Relaxed structures from a DFT study of Ti on Hf's site near the interface of amorphous HfO2 on amorphous SiO2

They can include metastable forms and reference structures, such as a clean host or a free molecule. Learned potentials proposed many of the starting structures, and made any amorphous part.

A periodic cell (Hf39O150Si35Ti, charge -1, net moment 1 μB), relaxed in HSE06:
225
Lattice="11 0 0 0 11 0 0 0 24.3671" pbc="T T T"
Ti 3.347 0.114 0.003
O 6.965 3.691 0.042
Hf 7.931 7.409 0.145
Si 7.983 2.425 0.179
O 1.122 3.411 0.546
O 0.579 8.952 0.464
O 7.065 1.294 0.955
Hf 4.181 7.624 1.021
O 9.274 2.889 1.066
Hf 10.57 4.753 1.183
O 6.092 8.093 1.232
O 1.904 0.253 1.328
O 8.875 8.677 1.448
O 8.649 5.871 1.485
Hf 7.316 10.126 1.523
Hf 10.971 10.596 1.451
O 4.106 1.043 1.737
O 9.07 0.159 1.986
Hf 2.331 2.245 1.977
O 0.612 5.96 2.346
O 3.131 8.937 2.396
O 3.366 6.544 2.527
O 4.216 3.408 2.56
Hf 5.705 1.992 2.697
O 0.195 1.442 2.78
O 5.808 10.817 2.828
O 7.39 3.07 2.972
O 0.191 9.145 2.974
Hf 9.248 1.935 3.068
O 9.807 4.184 3.217
Hf 7.893 5.021 3.219
Hf 3.708 10.62 3.204
O 1.544 3.538 3.368
Hf 1.682 7.712 3.415
Hf 9.348 8.32 3.415
O 7.553 9.244 3.397
O 5.979 5.551 3.635
Hf 4.014 5.085 3.742
O 2.606 1.153 3.821
O 8.145 0.663 4.318
Hf 0.39 5.018 4.339
O 8.301 6.725 4.347
O 10.853 7.092 4.438
O 5.409 1.557 4.643
O 2.192 5.963 4.689
Hf 6.52 10.212 4.818
Hf 1.157 2.02 4.916
O 4.473 10.05 4.952
O 10.012 2.363 5.082
O 2.199 8.714 5.072
O 9.413 9.101 5.313
O 3.915 3.85 5.369
O 7.623 4.455 5.43
O 0.286 0.212 5.466
O 6.11 8.257 5.462
O 4.488 6.307 5.581
Hf 6.551 6.318 5.656
O 1.272 3.862 5.82
Hf 9.23 0.296 5.987
O 10.167 5.276 6.043
Hf 9.814 7.286 6.236
Hf 4.058 8.368 6.164
Hf 4.462 2.149 6.342
O 2.449 1.601 6.537
Hf 9.052 3.593 6.508
Hf 2.756 5.101 6.633
O 7.319 10.616 6.629
Hf 0.975 9.895 6.773
O 8.418 1.777 7.093
O 8.03 6.782 7.078
O 0.446 7.947 7.201
O 2.835 9.656 7.402
O 4.907 0.474 7.485
O 3.19 6.952 7.52
O 5.945 2.807 7.591
O 9.945 10.21 7.588
O 3.431 3.585 7.947
O 5.088 8.681 7.9
O 0.046 2.955 8.016
O 1.269 5.467 8.054
O 5.817 5.694 8.113
Hf 6.81 0.905 8.185
O 1.01 0.239 8.38
O 8.826 4.183 8.432
Hf 1.81 2.067 8.462
Hf 1.686 7.38 8.834
Hf 7.788 5.941 8.941
Hf 4.044 10.282 8.965
Hf 5.125 3.931 9.23
Hf 10.849 4.549 9.208
O 9.774 6.397 9.308
Hf 4.907 7.299 9.329
O 3.348 1.198 9.51
Hf 10.272 10.626 9.528
O 8.465 1.007 9.57
O 6.13 10.379 9.551
O 3.211 8.44 9.7
O 0.451 8.855 9.688
O 6.943 7.502 9.819
O 3.807 5.719 9.944
O 5.983 2.112 10.035
O 6.915 4.51 10.166
O 1.428 3.504 10.265
Hf 8.018 2.781 10.509
O 1.085 6.226 10.524
O 9.091 9.205 10.566
O 0.059 0.922 10.77
O 9.861 3.605 10.85
Hf 10.397 7.592 10.923
Hf 7.103 9.296 10.932
O 4.03 3.573 11.012
O 5.166 8.286 11.293
O 3.932 10.531 11.267
Hf 4.245 1.61 11.382
Hf 2.603 4.992 11.423
Hf 0.312 2.526 11.804
O 8.998 6.578 11.996
Si 4.215 9.248 12.199
O 7.342 10.79 12.159
O 2.413 1.834 12.332
O 7.934 2.31 12.379
O 0.341 7.932 12.595
O 5.489 1.523 12.899
O 0.988 4.263 12.949
Si 7.043 1.11 13.018
O 3.473 5.838 13.002
O 7.284 8.176 13.002
O 2.961 8.633 13.014
Si 8.412 7.042 13.394
O 5.213 9.704 13.427
O 0.3 1.769 13.668
Si 1.844 1.364 13.802
O 2.006 10.8 13.988
Si 0.068 7.603 14.133
Si 6.171 8.634 14.145
O 9.612 4.132 14.298
O 7.713 5.875 14.259
Si 0.213 4.535 14.382
Si 4.317 6.011 14.352
O 5.354 7.275 14.393
O 9.473 7.803 14.365
Si 2.343 9.297 14.369
O 7.504 0.854 14.55
O 5.075 4.595 14.606
O 0.416 6.113 14.6
O 2.735 2.135 14.889
O 1.022 8.596 14.964
Si 8.402 4.748 15.199
O 7.043 9.34 15.314
O 3.424 9.295 15.57
O 3.466 6.273 15.727
Si 7.65 10.814 15.748
O 7.21 3.801 15.794
O 0.693 3.865 15.772
Si 5.589 3.904 15.979
O 4.897 2.462 16.27
O 9.168 10.866 16.34
Si 3.351 2 16.369
O 9.151 5.426 16.459
O 0.252 1.459 16.83
O 3.067 0.514 16.902
O 6.748 0.283 16.995
Si 3.335 9.945 17.041
Si 0.856 2.962 17.09
O 5.056 4.829 17.219
Si 4.194 6.213 17.179
O 2.455 2.921 17.359
O 5.302 7.366 17.419
Si 9.985 0.68 17.484
O 4.713 9.846 17.801
O 2.309 9.087 17.942
Si 8.917 5.747 18.014
O 9.117 1.84 18.247
O 7.592 6.582 18.194
Si 6.136 10.404 18.179
O 3.086 6.506 18.32
O 0.12 3.501 18.438
O 7.004 9.077 18.509
O 10.15 6.594 18.587
Si 6.423 7.566 18.566
O 10.438 10.67 18.666
O 8.682 4.371 18.814
Si 2.578 7.897 19.017
Si 9.663 3.133 19.07
O 5.983 0.326 19.469
O 1.217 7.588 19.753
Si 10.67 7.284 19.942
O 5.89 7.196 20.049
O 3.625 8.43 20.14
Si 9.917 10.286 20.156
O 9.919 8.682 20.268
O 8.417 10.812 20.391
Si 7.022 0.559 20.66
O 9.663 2.91 20.687
O 7.203 2.144 20.776
Si 4.7 7.638 21.057
O 10.473 6.275 21.188
O 10.853 0.002 21.264
Si 8.336 2.904 21.63
O 3.923 6.367 21.669
O 6.353 0.012 21.997
O 7.755 4.36 21.994
O 5.34 8.585 22.209
O 1.057 2.027 22.52
O 5.13 4.285 22.649
O 1.006 7.716 22.649
Si 0.475 0.501 22.664
O 2.517 4.301 22.738
Si 10.652 6.769 22.73
Si 3.843 5.259 22.854
O 1.769 10.445 22.93
O 8.521 2.099 23.036
Si 6.033 9.819 23.005
Si 6.626 4.652 23.133
O 9.339 7.559 23.172
Si 1.908 3.011 23.498
O 6.717 6.176 23.553
Si 1.564 8.889 23.604
O 10.793 5.537 23.77
O 7.371 9.406 23.831
O 10.581 0.359 23.966
O 3.095 8.749 24.091
O 3.054 2.101 24.197
O 5.09 10.44 24.151
O 3.898 6.018 24.265

A periodic cell (Hf39O150Si35Ti, charge -2, net moment 2 μB), relaxed in HSE06:
225
Lattice="11 0 0 0 11 0 0 0 24.3671" pbc="T T T"
Ti 3.475 0.079 0.004
O 6.998 3.69 0.026
O 5.344 10.269 0.027
Hf 7.987 7.366 0.141
Si 8.018 2.43 0.19
O 1.136 3.415 0.534
O 0.657 9.007 0.458
O 7.13 1.311 1
Hf 4.225 7.645 1.015
O 9.316 2.891 1.064
Hf 10.617 4.739 1.197
O 6.17 8.01 1.235
O 2.026 0.256 1.53
O 8.687 5.829 1.468
O 8.872 8.631 1.464
Hf 7.29 10.089 1.481
Hf 0.067 10.636 1.484
O 4.216 1.169 1.708
Hf 2.449 2.308 1.939
O 9.121 0.115 1.978
O 0.643 5.984 2.343
O 3.133 8.88 2.409
O 3.395 6.519 2.5
O 4.289 3.455 2.597
Hf 5.763 1.996 2.738
O 5.808 10.829 2.807
O 0.201 1.434 2.851
Hf 9.25 1.908 3.044
O 7.428 3.113 2.972
O 0.218 9.146 2.97
Hf 3.674 10.671 3.038
O 9.835 4.198 3.226
Hf 7.931 5.044 3.22
O 1.555 3.569 3.325
Hf 1.693 7.7 3.396
Hf 9.359 8.371 3.415
O 7.548 9.273 3.401
O 6.017 5.598 3.643
O 2.717 1.251 3.841
Hf 4.052 5.12 3.751
O 8.134 0.68 4.296
Hf 0.412 5.025 4.331
O 8.318 6.766 4.356
O 10.847 7.09 4.425
O 5.491 1.538 4.693
O 2.211 5.968 4.691
O 4.41 10.033 4.848
Hf 6.463 10.252 4.785
Hf 1.171 2.016 4.856
O 9.996 2.357 5.08
O 2.141 8.683 5.11
O 9.457 9.13 5.324
O 3.948 3.87 5.388
O 7.63 4.484 5.433
O 0.295 0.226 5.458
O 6.1 8.3 5.463
O 4.499 6.339 5.577
Hf 6.558 6.368 5.626
O 1.287 3.85 5.799
Hf 9.224 0.313 5.965
O 10.182 5.275 6.044
Hf 4.036 8.404 6.128
Hf 9.808 7.281 6.212
Hf 4.456 2.141 6.322
O 2.449 1.602 6.531
Hf 9.053 3.597 6.486
Hf 2.758 5.103 6.629
O 7.31 10.632 6.602
Hf 0.963 9.873 6.732
O 8.409 1.787 7.09
O 8.026 6.791 7.079
O 0.414 7.941 7.224
O 2.822 9.665 7.386
O 4.899 0.461 7.469
O 3.181 6.955 7.516
O 5.927 2.794 7.603
O 9.936 10.239 7.582
O 5.071 8.685 7.888
O 0.047 2.948 8.025
O 3.419 3.592 7.958
O 1.262 5.462 8.057
O 5.796 5.688 8.135
Hf 6.809 0.895 8.159
O 1.017 0.219 8.378
Hf 1.807 2.052 8.43
O 8.829 4.188 8.419
Hf 1.678 7.375 8.829
Hf 7.776 5.93 8.932
Hf 4.029 10.282 8.948
Hf 5.112 3.925 9.226
Hf 10.842 4.544 9.207
O 9.754 6.384 9.343
Hf 4.896 7.301 9.31
O 3.344 1.202 9.506
O 6.123 10.375 9.543
Hf 10.279 10.615 9.515
O 8.448 0.998 9.567
O 3.2 8.447 9.695
O 0.442 8.848 9.705
O 6.933 7.497 9.816
O 3.787 5.732 9.955
O 5.967 2.108 10.052
O 6.915 4.496 10.162
O 1.418 3.512 10.281
Hf 8.005 2.764 10.508
O 1.075 6.228 10.528
O 9.082 9.2 10.567
O 0.04 0.915 10.774
O 9.847 3.594 10.85
Hf 10.386 7.585 10.931
Hf 7.094 9.296 10.917
O 4.02 3.578 11.018
O 5.163 8.287 11.296
O 3.927 10.534 11.267
Hf 4.244 1.612 11.371
Hf 2.592 4.996 11.419
Hf 0.305 2.522 11.795
O 8.992 6.581 12.03
Si 4.21 9.251 12.195
O 7.32 10.777 12.171
O 2.406 1.825 12.331
O 7.921 2.295 12.384
O 0.339 7.912 12.609
O 5.472 1.519 12.908
Si 7.025 1.102 13.023
O 0.969 4.259 12.96
O 3.455 5.833 13.019
O 7.278 8.183 13.029
O 2.951 8.637 13.01
Si 8.406 7.054 13.423
O 5.195 9.705 13.436
O 0.292 1.768 13.669
Si 1.834 1.361 13.797
O 1.987 10.796 14.001
Si 0.065 7.591 14.146
Si 6.154 8.641 14.156
O 9.594 4.127 14.311
O 7.711 5.893 14.302
Si 0.197 4.521 14.39
Si 4.305 6.013 14.363
O 5.339 7.28 14.403
O 9.474 7.813 14.391
Si 2.337 9.294 14.368
O 7.478 0.855 14.564
O 5.074 4.601 14.619
O 0.398 6.099 14.625
O 2.728 2.129 14.888
O 1.029 8.579 14.974
Si 8.399 4.753 15.224
O 7.01 9.353 15.338
O 3.422 9.293 15.567
O 3.463 6.271 15.745
O 0.674 3.838 15.777
O 7.205 3.807 15.818
Si 7.631 10.822 15.768
Si 5.583 3.907 15.99
O 4.891 2.464 16.272
O 9.157 10.863 16.346
Si 3.346 1.997 16.366
O 9.167 5.411 16.484
O 3.075 0.512 16.904
O 0.248 1.431 16.86
O 6.76 0.302 17.038
Si 3.346 9.943 17.037
Si 0.845 2.941 17.097
O 5.047 4.823 17.236
Si 4.195 6.213 17.194
O 2.446 2.912 17.36
O 5.312 7.358 17.429
Si 9.963 0.67 17.505
O 4.733 9.842 17.779
Si 8.934 5.747 18.037
O 2.329 9.092 17.952
O 9.096 1.848 18.238
O 7.607 6.583 18.193
Si 6.141 10.4 18.205
O 3.093 6.513 18.338
O 0.114 3.489 18.444
O 7.018 9.073 18.504
O 10.164 6.598 18.61
Si 6.436 7.564 18.573
O 10.378 10.666 18.704
O 8.689 4.377 18.842
Si 2.599 7.91 19.036
Si 9.657 3.124 19.078
O 5.955 0.272 19.526
O 1.232 7.619 19.762
Si 10.693 7.284 19.969
O 5.913 7.201 20.058
O 3.658 8.438 20.148
Si 9.885 10.276 20.207
O 9.929 8.671 20.306
O 8.367 10.747 20.46
Si 6.981 0.514 20.732
O 9.659 2.871 20.684
O 7.195 2.098 20.803
Si 4.729 7.644 21.077
O 10.536 6.255 21.198
O 10.802 0.032 21.297
Si 8.34 2.865 21.639
O 3.947 6.368 21.665
O 7.765 4.326 21.971
O 6.296 0.012 22.085
O 5.375 8.582 22.226
O 1.113 2.039 22.469
O 5.145 4.282 22.643
Si 0.537 0.512 22.658
O 2.527 4.33 22.73
Si 10.724 6.742 22.747
O 1.069 7.691 22.675
O 1.788 10.416 22.835
Si 3.865 5.265 22.859
O 8.544 2.073 23.046
Si 6.647 4.644 23.117
Si 6.11 9.759 23.077
O 9.413 7.528 23.182
Si 1.929 3.024 23.484
O 6.759 6.171 23.502
Si 1.628 8.908 23.585
O 10.848 5.501 23.772
O 7.513 9.335 23.768
O 10.718 0.44 24.016
O 3.166 8.74 24.044
O 3.066 2.144 24.198
O 3.943 6.026 24.264

A periodic cell (Hf39O150Si35Ti, charge -3, net moment 1 μB), relaxed in HSE06:
225
Lattice="11 0 0 0 11 0 0 0 24.3671" pbc="T T T"
O 7.114 3.92 0.018
Si 8.002 2.508 0.15
O 1.201 3.412 0.544
O 0.599 9.016 0.458
O 7.051 1.387 0.875
O 9.348 2.923 0.954
Hf 10.635 4.828 1.147
O 8.845 5.951 1.078
Hf 4.275 7.59 1.219
O 6.26 6.748 1.386
O 2.065 0.138 1.452
O 8.641 8.678 1.5
Hf 0.036 10.631 1.529
O 4.303 1.034 1.583
Hf 7.281 10.28 1.634
O 5.167 9.389 1.654
Hf 2.412 2.177 1.938
O 9.121 0.255 1.966
O 4.14 3.374 2.432
Hf 7.368 5.319 2.377
O 0.614 6.01 2.411
O 2.833 8.813 2.513
O 3.343 6.502 2.608
O 0.306 1.503 2.769
Hf 5.729 2.128 2.801
O 7.379 3.252 2.773
Hf 3.792 10.482 2.905
Hf 9.339 2.148 3.022
O 9.791 4.29 3.002
O 0.025 9.07 2.991
O 6.021 0.152 3.061
O 1.734 3.608 3.398
Hf 9.218 8.232 3.443
Hf 1.541 7.628 3.48
O 7.569 9.386 3.53
Hf 3.701 4.905 3.719
O 5.744 5.234 3.655
O 2.796 1.169 3.771
O 7.967 6.559 3.866
O 8.396 0.92 4.361
Hf 0.206 4.883 4.406
O 10.612 6.973 4.535
O 5.547 1.782 4.796
O 2.022 5.924 4.768
O 4.372 9.986 4.79
Hf 1.296 2.028 4.882
O 10.225 2.812 4.919
Hf 6.379 10.211 4.894
O 2.04 8.641 5.212
O 3.873 3.849 5.439
Hf 6.489 6.202 5.357
O 6.026 8.237 5.393
O 9.379 8.981 5.384
O 0.29 0.288 5.508
O 4.405 6.299 5.579
Hf 9.248 0.094 5.947
O 1.314 3.819 5.893
O 7.38 4.437 5.883
Hf 4.027 8.337 6.135
O 10.115 5.247 6.209
Hf 4.512 2.193 6.403
Hf 8.975 3.549 6.512
Hf 9.863 7.261 6.451
O 2.511 1.577 6.553
O 7.351 10.534 6.628
Hf 2.735 5.134 6.659
Hf 1.072 9.854 6.73
O 8.555 1.658 7.048
O 7.931 6.809 6.957
O 0.518 7.952 7.349
O 2.94 9.783 7.294
O 5.01 0.442 7.401
O 3.176 6.993 7.583
O 10.028 10.139 7.621
O 6.028 2.733 7.718
O 5.093 8.668 7.88
O 3.462 3.609 7.992
O 0.051 2.9 8.1
O 1.266 5.448 8.111
Hf 6.915 0.847 8.153
O 5.614 5.645 8.324
Hf 1.83 2.072 8.433
O 1.104 0.194 8.455
O 8.802 4.125 8.47
Hf 7.678 5.905 8.789
Hf 4.069 10.347 8.899
Hf 1.737 7.308 9.01
Hf 5.16 3.823 9.249
Hf 10.799 4.541 9.196
O 9.665 6.437 9.163
Hf 4.837 7.336 9.318
O 3.438 1.281 9.492
O 6.163 10.37 9.51
Hf 10.367 10.554 9.548
O 8.471 1.009 9.571
O 3.19 8.625 9.657
O 6.911 7.462 9.792
O 0.458 8.792 9.827
O 3.373 6.077 10.065
O 5.989 2.085 10.178
O 6.931 4.476 10.159
O 1.412 3.478 10.298
Hf 8.026 2.769 10.516
O 9.05 9.186 10.533
O 0.827 6.101 10.572
O 0.013 0.868 10.858
O 9.849 3.618 10.882
Hf 10.266 7.512 10.894
Hf 7.078 9.275 10.893
O 4.022 3.685 10.995
O 5.14 8.316 11.285
O 3.978 10.615 11.291
Hf 4.264 1.67 11.409
Hf 2.49 4.993 11.461
Hf 0.284 2.517 11.797
O 8.907 6.529 12.03
Si 4.199 9.296 12.179
O 7.271 10.75 12.168
O 2.408 1.884 12.344
O 7.963 2.257 12.398
O 0.26 7.873 12.56
O 2.906 8.676 12.937
Si 7.035 1.086 13.026
O 5.488 1.551 12.954
O 0.939 4.27 12.975
O 3.41 5.817 13.049
O 7.227 8.158 13.031
Si 8.35 7.028 13.425
O 5.158 9.695 13.459
O 0.291 1.797 13.691
Si 1.832 1.396 13.8
O 1.99 10.83 13.981
Si 0.016 7.592 14.103
Si 6.117 8.625 14.165
O 9.578 4.12 14.326
O 7.672 5.872 14.324
Si 2.3 9.311 14.309
Si 0.175 4.535 14.4
Si 4.276 5.988 14.373
O 5.301 7.263 14.423
O 9.426 7.801 14.372
O 7.499 0.813 14.566
O 5.061 4.581 14.628
O 0.363 6.116 14.626
O 2.733 2.152 14.893
O 0.978 8.611 14.898
Si 8.379 4.737 15.234
O 6.992 9.327 15.344
O 3.386 9.271 15.506
O 3.42 6.223 15.747
O 7.192 3.786 15.833
O 0.684 3.872 15.785
Si 7.65 10.782 15.772
Si 5.569 3.88 15.996
O 4.892 2.43 16.284
O 9.188 10.804 16.337
Si 3.341 1.978 16.369
O 9.158 5.399 16.485
O 0.256 1.443 16.792
O 3.045 0.485 16.872
Si 3.338 9.915 16.977
O 6.812 0.268 17.063
Si 0.849 2.943 17.081
O 5.016 4.786 17.241
Si 4.141 6.161 17.196
O 2.446 2.894 17.366
O 5.23 7.329 17.438
Si 10.002 0.653 17.463
O 4.742 9.838 17.683
O 2.327 9.046 17.875
Si 8.879 5.716 18.034
O 7.516 6.497 18.146
O 9.108 1.824 18.169
Si 6.141 10.349 18.191
O 3.015 6.441 18.317
O 0.108 3.469 18.431
O 6.992 9.003 18.477
O 10.072 6.592 18.637
Si 6.38 7.509 18.562
O 10.51 10.709 18.679
O 8.663 4.332 18.817
Si 9.644 3.087 19.04
Si 2.56 7.872 18.974
O 5.926 0.172 19.54
O 1.177 7.637 19.681
O 5.872 7.152 20.045
Si 10.649 7.316 19.953
O 3.625 8.4 20.062
Si 9.944 10.318 20.161
O 9.903 8.715 20.252
O 8.436 10.841 20.271
O 9.628 2.819 20.64
Si 7.017 0.474 20.682
O 7.146 2.074 20.725
Si 4.673 7.629 21.04
O 10.542 6.351 21.227
O 10.829 0.001 21.324
Si 8.283 2.849 21.563
O 3.895 6.338 21.61
O 7.72 4.32 21.842
O 5.254 8.629 22.14
O 6.551 10.913 22.078
O 1.05 2.07 22.468
Si 0.532 0.528 22.693
O 5.162 4.362 22.731
O 1.163 7.813 22.651
O 2.586 4.271 22.751
Si 10.8 6.88 22.757
Si 3.843 5.314 22.875
O 1.833 10.49 22.91
O 8.463 2.119 22.994
Si 6.694 4.771 23.018
O 6.865 6.335 23.138
Si 5.668 9.953 23.063
O 9.5 7.722 23.18
Si 1.937 2.987 23.486
O 0.007 5.633 23.735
Si 1.664 8.976 23.659
O 10.703 0.435 24.041
O 3.027 1.966 24.122
O 6.913 9.351 24.068
O 3.835 6.17 24.218
O 3.195 8.91 24.21
Ti 3.58 0.031 24.337
Hf 7.942 7.503 24.341

A periodic cell (Hf39O150Si35Ti, charge -4, net moment 2 μB), relaxed in HSE06:
225
Lattice="11 0 0 0 11 0 0 0 24.3671" pbc="T T T"
O 7.104 3.905 -0.002
Si 8.003 2.507 0.15
O 1.171 3.439 0.54
O 0.596 9.018 0.457
O 7.068 1.392 0.893
O 9.343 2.929 0.957
Hf 10.627 4.829 1.145
O 8.831 5.947 1.093
Hf 4.242 7.595 1.194
O 6.26 6.761 1.387
O 2.055 0.177 1.518
O 8.64 8.666 1.505
Hf 0.061 10.639 1.524
O 5.136 9.414 1.605
Hf 7.281 10.28 1.618
O 4.309 1.099 1.659
Hf 2.449 2.201 1.91
O 9.133 0.249 1.967
Hf 7.354 5.339 2.384
O 0.602 6.03 2.407
O 4.164 3.415 2.465
O 2.814 8.817 2.495
O 3.322 6.511 2.611
O 0.287 1.525 2.821
Hf 5.729 2.128 2.816
O 7.37 3.282 2.778
Hf 3.759 10.51 2.869
O 6.033 0.147 3.048
Hf 9.333 2.15 3.016
O 9.803 4.288 3.003
O 0.023 9.076 2.996
O 1.736 3.638 3.402
Hf 9.213 8.242 3.433
Hf 1.533 7.637 3.467
O 7.561 9.383 3.533
Hf 3.695 4.927 3.726
O 5.736 5.274 3.677
O 2.803 1.202 3.806
O 7.966 6.569 3.884
O 8.381 0.927 4.362
Hf 0.202 4.888 4.405
O 10.602 6.975 4.535
O 5.563 1.74 4.822
O 2.01 5.939 4.785
O 4.358 9.98 4.773
Hf 1.284 2.033 4.853
O 10.198 2.829 4.934
Hf 6.361 10.235 4.876
O 2.023 8.654 5.218
Hf 6.478 6.226 5.362
O 6.019 8.252 5.406
O 9.387 8.999 5.385
O 0.278 0.3 5.519
O 3.888 3.866 5.458
O 4.389 6.322 5.59
Hf 9.236 0.103 5.939
O 1.312 3.82 5.899
O 7.366 4.461 5.915
Hf 4.017 8.356 6.125
O 10.111 5.256 6.224
Hf 4.495 2.189 6.392
Hf 9.857 7.272 6.438
Hf 8.965 3.56 6.511
O 2.501 1.578 6.558
O 7.337 10.543 6.623
Hf 2.724 5.143 6.658
Hf 1.058 9.858 6.722
O 7.933 6.831 6.972
O 8.541 1.668 7.052
O 2.923 9.787 7.303
O 4.993 0.444 7.415
O 0.503 7.957 7.359
O 3.167 7.002 7.595
O 10.012 10.149 7.625
O 6.009 2.733 7.722
O 5.08 8.679 7.886
O 3.444 3.614 8.008
Hf 6.905 0.848 8.143
O 0.042 2.902 8.119
O 1.258 5.454 8.126
O 5.604 5.648 8.326
Hf 1.825 2.077 8.419
O 1.092 0.199 8.466
O 8.794 4.125 8.485
Hf 7.671 5.905 8.784
Hf 4.054 10.35 8.902
Hf 1.727 7.316 9.01
Hf 5.146 3.825 9.246
Hf 10.79 4.546 9.206
O 9.649 6.432 9.196
Hf 4.826 7.339 9.313
O 3.421 1.282 9.504
O 6.153 10.375 9.515
Hf 10.36 10.561 9.545
O 8.456 1.013 9.572
O 3.181 8.629 9.672
O 6.901 7.461 9.796
O 0.448 8.8 9.833
O 3.371 6.078 10.069
O 5.976 2.091 10.188
O 6.918 4.479 10.162
O 1.402 3.489 10.313
Hf 8.016 2.774 10.511
O 9.038 9.188 10.534
O 0.825 6.117 10.588
O 10.99 0.868 10.877
O 9.839 3.622 10.896
Hf 10.258 7.522 10.899
Hf 7.067 9.277 10.887
O 4.014 3.687 11.003
O 5.134 8.316 11.295
O 3.972 10.617 11.307
Hf 4.259 1.673 11.41
Hf 2.485 4.997 11.46
Hf 0.276 2.52 11.799
O 8.918 6.526 12.052
Si 4.195 9.296 12.188
O 7.262 10.74 12.181
O 2.401 1.879 12.35
O 7.953 2.252 12.396
O 0.242 7.914 12.57
O 2.9 8.676 12.949
Si 7.027 1.083 13.029
O 5.48 1.548 12.962
O 0.945 4.273 12.977
O 7.222 8.149 13.038
O 3.413 5.818 13.052
Si 8.349 7.028 13.438
O 5.151 9.69 13.473
O 0.287 1.81 13.702
Si 1.825 1.395 13.804
O 1.966 10.827 13.987
Si 0.003 7.607 14.107
Si 6.117 8.623 14.172
O 9.585 4.109 14.325
O 7.676 5.866 14.334
Si 2.29 9.312 14.317
Si 0.178 4.542 14.396
Si 4.279 5.983 14.374
O 5.302 7.26 14.435
O 9.414 7.81 14.391
O 7.493 0.814 14.573
O 5.067 4.575 14.627
O 0.35 6.126 14.61
O 2.739 2.136 14.898
O 0.972 8.609 14.916
Si 8.386 4.726 15.234
O 7 9.326 15.345
O 3.375 9.276 15.514
O 3.419 6.208 15.748
O 7.197 3.775 15.831
O 0.707 3.902 15.785
Si 7.661 10.782 15.777
Si 5.575 3.87 15.992
O 4.9 2.417 16.279
O 9.206 10.814 16.326
Si 3.347 1.967 16.373
O 9.175 5.382 16.48
O 0.272 1.47 16.755
O 3.044 0.482 16.893
Si 3.339 9.909 16.991
O 6.836 0.251 17.081
Si 0.866 2.962 17.074
O 5.022 4.773 17.238
Si 4.144 6.147 17.195
Si 10.031 0.671 17.442
O 2.463 2.903 17.361
O 5.229 7.319 17.427
O 4.757 9.835 17.666
O 2.342 9.029 17.892
Si 8.893 5.723 18.024
O 9.136 1.845 18.142
O 7.518 6.486 18.109
Si 6.151 10.332 18.204
O 3.022 6.42 18.319
O 0.131 3.477 18.43
O 6.982 8.976 18.495
O 10.078 6.623 18.605
Si 6.376 7.479 18.56
O 10.59 10.739 18.643
O 8.691 4.346 18.821
Si 9.665 3.094 19.039
Si 2.579 7.85 18.99
O 5.928 0.159 19.548
O 1.197 7.596 19.693
Si 10.655 7.324 19.939
O 5.865 7.079 20.026
O 3.655 8.378 20.061
Si 9.986 10.347 20.117
O 8.476 10.874 20.107
O 9.944 8.744 20.211
O 9.637 2.812 20.633
Si 7.072 0.444 20.651
O 7.164 2.046 20.731
Si 4.703 7.607 21.053
O 10.484 6.35 21.196
O 10.812 0.037 21.31
Si 8.294 2.835 21.565
O 3.895 6.347 21.644
O 7.724 4.305 21.826
O 6.755 10.784 22.035
O 5.34 8.607 22.105
O 1.088 2.049 22.468
O 1.1 7.783 22.635
Si 0.559 0.509 22.688
O 2.564 4.283 22.73
O 5.163 4.332 22.676
Si 10.744 6.86 22.738
Si 3.848 5.285 22.882
O 1.808 10.421 22.861
O 8.48 2.116 22.998
Si 6.686 4.75 22.998
Si 5.716 9.972 23.028
O 6.853 6.311 23.133
O 9.455 7.712 23.16
Si 1.943 2.995 23.497
Si 1.648 8.933 23.641
O 10.941 5.605 23.705
O 10.728 0.441 24.039
O 6.942 9.337 24.078
O 3.033 2.039 24.18
O 3.162 8.734 24.161
O 3.882 6.073 24.261
Hf 7.91 7.497 24.344
Ti 3.679 10.947 24.341
